Relaxed structures: CsCuCdS2

In CsCuCdS2, a fraction x of the Cs atoms was replaced by K. Every composition used one cell of 10 atoms with 2 of these sites, and the atoms and the lattice relaxed.

CsCuCdS2 (Cmme), relaxed in HSE06 (our DFT code):
{"group": "Cmme", "cell": {"a": 6.669, "b": 14.359, "c": 5.867}, "sites": [["Cd", "4b", 0.25, 0, 0.5], ["Cs", "4g", 0, 0.25, 0.761], ["Cu", "4c", 0, 0, 0], ["S", "8m", 0, 0.1015, 0.2717]]}

CsCuCdS2 (Cmme), relaxed in LDA+U (our DFT code):
{"group": "Cmme", "cell": {"a": 6.245, "b": 13.737, "c": 5.722}, "sites": [["Cd", "4b", 0.25, 0, 0.5], ["Cs", "4g", 0, 0.25, 0.7595], ["Cu", "4c", 0, 0, 0], ["S", "8m", 0, 0.1086, 0.266]]}

CsCuCdS2 (Cmme), relaxed in BEEF-vdW (VASP):
{"group": "Cmme", "cell": {"a": 6.78, "b": 14.53, "c": 5.927}, "sites": [["Cd", "4b", 0.25, 0, 0.5], ["Cs", "4g", 0, 0.25, 0.7609], ["Cu", "4c", 0, 0, 0], ["S", "8m", 0, 0.1021, 0.2692]]}

CsCuCdS2 (Cmme), relaxed in LDA (SIESTA):
{"group": "Cmme", "cell": {"a": 6.171, "b": 13.73, "c": 5.714}, "sites": [["Cd", "4b", 0.25, 0, 0.5], ["Cs", "4g", 0, 0.25, 0.7561], ["Cu", "4c", 0, 0, 0], ["S", "8m", 0, 0.111, 0.2626]]}

CsKCu2Cd2S4 (Cmm2), unstable to distortion according to a learned potential, relaxed in PBEsol (VASP):
{"group": "Cmm2", "cell": {"a": 6.485, "b": 13.953, "c": 5.517}, "sites": [["Cd", "4c", 0.25, 0.25, 0.4872], ["Cs", "2a", 0, 0, 0.2414], ["Cu", "4e", 0, 0.2554, 0.0066], ["K", "2b", 0, 0.5, 0.7597], ["S", "4e", 0, 0.146, 0.7365], ["S", "4e", 0, 0.3669, 0.2692]]}

CsKCu2Cd2S4 (Cmm2), unstable to distortion according to a learned potential, relaxed in r2SCAN (our DFT code):
{"group": "Cmm2", "cell": {"a": 6.598, "b": 14.179, "c": 5.572}, "sites": [["Cd", "4c", 0.25, 0.25, 0.489], ["Cs", "2a", 0, 0, 0.2393], ["Cu", "4e", 0, 0.2554, 0.0051], ["K", "2b", 0, 0.5, 0.7607], ["S", "4e", 0, 0.148, 0.7351], ["S", "4e", 0, 0.3638, 0.2708]]}

CsKCu2Cd2S4 (Cmm2), unstable to distortion according to a learned potential, relaxed in LDA+U (our DFT code):
{"group": "Cmm2", "cell": {"a": 6.258, "b": 13.622, "c": 5.507}, "sites": [["Cd", "4c", 0.25, 0.25, 0.4888], ["Cs", "2a", 0, 0, 0.2402], ["Cu", "4e", 0, 0.2549, 0.0056], ["K", "2b", 0, 0.5, 0.759], ["S", "4e", 0, 0.1425, 0.7366], ["S", "4e", 0, 0.3688, 0.2694]]}

CsKCu2Cd2S4 (Cmm2), unstable to distortion according to a learned potential, relaxed in BEEF-vdW (VASP):
{"group": "Cmm2", "cell": {"a": 6.776, "b": 14.318, "c": 5.698}, "sites": [["Cd", "4c", 0.25, 0.25, 0.4919], ["Cs", "2a", 0, 0, 0.237], ["Cu", "4e", 0, 0.2556, 0.0029], ["K", "2b", 0, 0.5, 0.7616], ["S", "4e", 0, 0.1479, 0.7333], ["S", "4e", 0, 0.3627, 0.2726]]}

CsKCu2Cd2S4 (Cmm2), unstable to distortion according to a learned potential, relaxed in LDA (SIESTA):
{"group": "Cmm2", "cell": {"a": 6.175, "b": 13.631, "c": 5.494}, "sites": [["Cd", "4c", 0.25, 0.25, 0.4869], ["Cs", "2a", 0, 0, 0.2439], ["Cu", "4e", 0, 0.2551, 0.0075], ["K", "2b", 0, 0.5, 0.7551], ["S", "4e", 0, 0.1409, 0.7407], ["S", "4e", 0, 0.372, 0.2654]]}

KCuCdS2 (Cmme), unstable to distortion according to a learned potential, relaxed in PBEsol (VASP):
{"group": "Cmme", "cell": {"a": 6.484, "b": 13.724, "c": 5.31}, "sites": [["Cd", "4b", 0.25, 0, 0.5], ["Cu", "4c", 0, 0, 0], ["K", "4g", 0, 0.25, 0.7597], ["S", "8m", 0, 0.1159, 0.2659]]}

KCuCdS2 (Cmme), unstable to distortion according to a learned potential, relaxed in r2SCAN (our DFT code):
{"group": "Cmme", "cell": {"a": 6.593, "b": 13.921, "c": 5.343}, "sites": [["Cd", "4b", 0.25, 0, 0.5], ["Cu", "4c", 0, 0, 0], ["K", "4g", 0, 0.25, 0.7613], ["S", "8m", 0, 0.1138, 0.2674]]}

KCuCdS2 (Cmme), unstable to distortion according to a learned potential, relaxed in LDA+U (our DFT code):
{"group": "Cmme", "cell": {"a": 6.225, "b": 13.412, "c": 5.29}, "sites": [["Cd", "4b", 0.25, 0, 0.5], ["Cu", "4c", 0, 0, 0], ["K", "4g", 0, 0.25, 0.7589], ["S", "8m", 0, 0.1191, 0.265]]}

KCuCdS2 (Cmme), unstable to distortion according to a learned potential, relaxed in LDA (SIESTA):
{"group": "Cmme", "cell": {"a": 6.095, "b": 13.4, "c": 5.313}, "sites": [["Cd", "4b", 0.25, 0, 0.5], ["Cu", "4c", 0, 0, 0], ["K", "4g", 0, 0.25, 0.7531], ["S", "8m", 0, 0.1217, 0.2592]]}
